Relaxed surfaces of BeS2 (Pa-3)

Miller indices refer to the conventional cell with roughly a = 5.5 Å. A slab's termination, or an adsorbate's site, needn't be the most stable one. Unless it was free, the lattice is the bulk crystal's, which may come from another functional.

A (100) slab (8 Be and 16 S atoms), relaxed in r2SCAN with the first 12 atoms held:
24
Lattice="5.5455 0 0 0 5.5455 0 0 0 23.1103" pbc="T T F"
S 2.177 0.596 9.573
S 0.596 3.369 9.573
Be 0 0 10.169
Be 2.773 2.773 10.169
S 4.95 2.177 10.765
S 3.369 4.95 10.765
S 2.177 2.177 12.346
S 0.596 4.95 12.346
Be 2.773 0 12.942
Be 0 2.773 12.942
S 4.95 0.596 13.538
S 3.369 3.369 13.538
S 2.147 2.054 6.759
S 0.626 4.827 6.759
Be 0.218 2.771 7.586
Be 2.555 5.544 7.586
S 4.957 0.574 7.865
S 3.361 3.346 7.865
S 2.185 0.574 15.245
S 0.588 3.346 15.245
Be 2.991 2.771 15.525
Be 5.328 5.544 15.525
S 4.92 2.054 16.351
S 3.398 4.827 16.351

A (210) slab (20 Be and 40 S atoms), relaxed in r2SCAN with the first 22 atoms held:
60
Lattice="5.5455 0 0 0 12.4002 0 0 0 26.0002" pbc="T T F"
S 0.596 4.52 10.787
S 2.177 10.72 10.787
S 2.177 1.507 10.96
S 0.596 7.707 10.96
Be 0 1.24 11.76
Be 2.773 7.44 11.76
S 3.369 0.973 12.56
S 4.95 7.174 12.56
S 3.369 4.16 12.734
S 4.95 10.361 12.734
Be 0 4.96 13
Be 2.773 11.16 13
S 2.177 5.76 13.267
S 0.596 11.96 13.267
S 0.596 2.747 13.44
S 2.177 8.947 13.44
Be 2.773 2.48 14.24
Be 0 8.68 14.24
S 4.95 2.213 15.04
S 3.369 8.414 15.04
S 4.95 5.4 15.214
S 3.369 11.601 15.214
S 0.712 3.399 7.079
S 3.283 10.752 7.449
S 3.378 1.535 7.636
S 0.754 9.177 7.558
Be 5.229 10.849 7.61
S 4.805 7.698 7.658
S 2.485 3.376 8.1
Be 5.252 2.143 8.263
Be 2.981 8.725 8.257
S 0.608 0.134 8.457
S 2.096 6.51 8.488
Be 2.821 12.206 8.916
Be 0.053 6.543 9.296
S 3.35 5.916 10.026
S 4.967 12.043 10.101
S 4.932 2.894 10.281
S 3.386 9.102 10.326
Be 2.676 3.708 10.604
Be 0.027 9.989 10.77
Be 2.8 6.132 15.23
Be 5.449 0.013 15.396
S 2.159 0.826 15.719
S 0.613 7.018 15.674
S 2.195 4.077 15.9
S 0.577 10.204 15.974
Be 2.826 9.577 16.704
Be 0.048 3.914 17.084
S 3.381 3.586 17.543
S 4.869 9.61 17.513
Be 2.48 1.577 17.737
Be 0.209 7.395 17.743
S 5.257 0.345 17.9
S 2.032 8.423 18.343
S 0.605 2.185 18.364
Be 2.456 5.271 18.39
S 3.527 6.943 18.442
S 0.511 5.369 18.551
S 3.484 0.321 18.922

A (201) slab (20 Be and 40 S atoms), relaxed in r2SCAN with the first 22 atoms held:
60
Lattice="5.5455 0 0 0 12.4002 0 0 0 25.8264" pbc="T T F"
Be 2.773 1.24 10.787
Be 0 7.44 10.787
S 3.369 6.64 11.053
S 2.177 3.454 11.227
S 4.95 1.507 11.586
S 0.596 10.72 11.76
Be 0 3.72 12.027
Be 2.773 9.92 12.027
S 4.95 9.121 12.293
S 0.596 5.934 12.467
S 3.369 3.987 12.826
S 2.177 0.8 13
Be 0 0 13.267
Be 2.773 6.2 13.267
S 3.369 11.601 13.533
S 2.177 8.414 13.707
S 4.95 6.467 14.066
S 0.596 3.28 14.24
Be 2.773 2.48 14.507
Be 0 8.68 14.507
S 4.95 1.68 14.773
S 0.596 10.894 14.947
S 0.673 0.953 6.779
S 4.851 11.797 7.156
S 0.698 8.469 7.383
Be 2.654 0.209 7.517
S 3.284 6.443 7.555
Be 5.172 6.846 7.905
S 2.164 3.377 7.96
Be 2.598 8.18 8.405
Be 0.298 2.357 8.455
S 3.383 1.812 8.552
S 2.117 10.982 8.674
S 4.953 9.041 8.951
Be 2.915 5.021 9.136
Be 5.403 11.305 9.227
S 0.617 5.775 9.295
S 4.934 4.159 9.651
S 0.599 0.961 9.999
S 3.351 11.445 10.279
S 2.166 8.213 10.48
S 3.396 8.963 15.276
S 2.181 5.743 15.574
Be 5.515 5.119 15.69
S 3.349 4.088 15.985
Be 2.623 11.148 16.025
S 2.214 0.888 16.271
S 4.949 11.403 16.578
S 0.638 8.121 16.683
Be 5.421 1.441 16.834
Be 3.112 7.577 16.835
S 4.974 6.524 17.271
S 0.607 3.275 17.665
Be 5.503 9.744 17.74
S 3.46 1.445 17.863
Be 2.691 3.385 17.934
S 2.097 10.541 18.094
S 3.483 8.999 18.469
S 3.5 4.516 19.392
S 5.217 3.41 19.562

A (511) slab (40 Be and 80 S atoms), relaxed in r2SCAN with the first 48 atoms held:
120
Lattice="7.8426 0 0 3.9213 20.3756 0 0 0 23.7437" pbc="T T F"
S 7.843 6.686 10.002
S 1.961 0.596 10.081
S 3.078 5.875 10.231
S 6.725 16.063 10.231
Be 1.961 7.924 10.271
Be 5.882 7.924 10.271
S 8.685 9.973 10.311
Be 3.921 18.112 10.271
Be 7.843 18.112 10.271
S 8.96 20.161 10.311
S 3.921 9.162 10.54
S 9.803 15.252 10.461
S 3.921 2.913 11.069
S 9.803 17.198 11.149
S 7 2.102 11.298
Be 1.961 4.151 11.338
Be 5.882 4.151 11.338
S 2.804 12.29 11.298
Be 3.921 14.338 11.338
Be 7.843 14.338 11.338
S 4.764 6.199 11.378
S 5.039 16.387 11.378
S 5.882 11.478 11.528
S 7.843 5.388 11.608
S 3.921 19.515 12.136
S 5.882 13.425 12.216
Be 1.961 0.377 12.405
Be 5.882 0.377 12.405
S 0.843 2.426 12.445
S 6.725 8.516 12.366
Be 3.921 10.565 12.405
Be 7.843 10.565 12.405
S 8.96 12.614 12.445
S 7 18.704 12.366
S 1.961 7.705 12.595
S 3.921 1.615 12.675
S 7.843 15.742 13.203
S 1.961 9.652 13.283
S 2.804 4.743 13.433
S 3.078 14.931 13.433
Be 3.921 6.792 13.473
Be 7.843 6.792 13.473
S 5.039 8.841 13.513
Be 5.882 16.98 13.473
Be 9.803 16.98 13.473
S 8.685 19.029 13.513
S 5.882 3.932 13.662
S 3.921 18.217 13.742
S 7.862 10.384 6.199
S 4.709 19.756 6.428
S 3.495 18.087 6.562
S 5.937 11.055 6.691
S 6.957 6.964 6.914
S 6.953 17.105 6.971
S 8.058 20.35 7.081
S 2.06 6.06 7.278
Be 8.002 8.73 7.376
Be 6.421 19.134 7.351
Be 4.895 9.497 7.457
Be 9.598 19.061 7.535
S 7.709 14.234 7.745
S 5.173 7.528 7.85
S 2.067 8.053 7.915
S 2.785 3.094 7.953
S 2.931 13.499 8.016
S 8.667 17.266 8.138
S 5.977 2.394 8.192
S 3.912 16.792 8.212
Be 7.982 5.526 8.254
Be 5.955 15.607 8.296
Be 3.637 4.951 8.417
Be 9.505 15.258 8.374
Be 4.107 1.375 8.713
S 5.794 4.373 8.842
Be 6.048 11.436 8.86
S 3.901 10.516 8.961
S 1.094 3.493 9.119
S 4.686 13.824 9.099
S 7.025 9.502 9.221
S 10.672 19.815 9.195
Be 9.817 12.059 9.322
S 7.786 12.799 9.254
Be 7.72 1.654 9.374
S 5.928 18.999 9.463
S 5.836 5.905 14.28
Be 7.965 2.874 14.37
Be 9.79 12.844 14.422
S 1.092 5.088 14.549
S 3.978 12.104 14.49
S 4.739 15.401 14.522
S 6.748 1.035 14.624
S 7.078 11.08 14.644
S 7.862 14.388 14.783
S 2.049 0.155 14.901
Be 5.716 13.468 14.884
Be 3.736 3.153 15.031
Be 8.127 19.953 15.327
Be 5.809 9.297 15.447
Be 2.259 9.646 15.37
S 7.852 8.111 15.532
Be 3.781 19.377 15.489
S 1.865 2.134 15.552
S 3.097 7.637 15.606
S 8.833 11.405 15.728
S 5.057 1.434 15.791
S 9.697 16.85 15.829
S 6.591 17.375 15.894
S 4.055 10.67 15.999
Be 2.166 5.843 16.208
Be 6.868 15.407 16.287
Be 5.342 5.769 16.393
Be 3.762 16.173 16.368
S 9.704 18.844 16.466
S 3.705 4.554 16.662
S 4.81 7.798 16.773
S 4.807 17.94 16.829
S 5.827 13.849 17.053
S 8.269 6.816 17.181
S 7.055 5.148 17.316
S 3.902 14.52 17.545
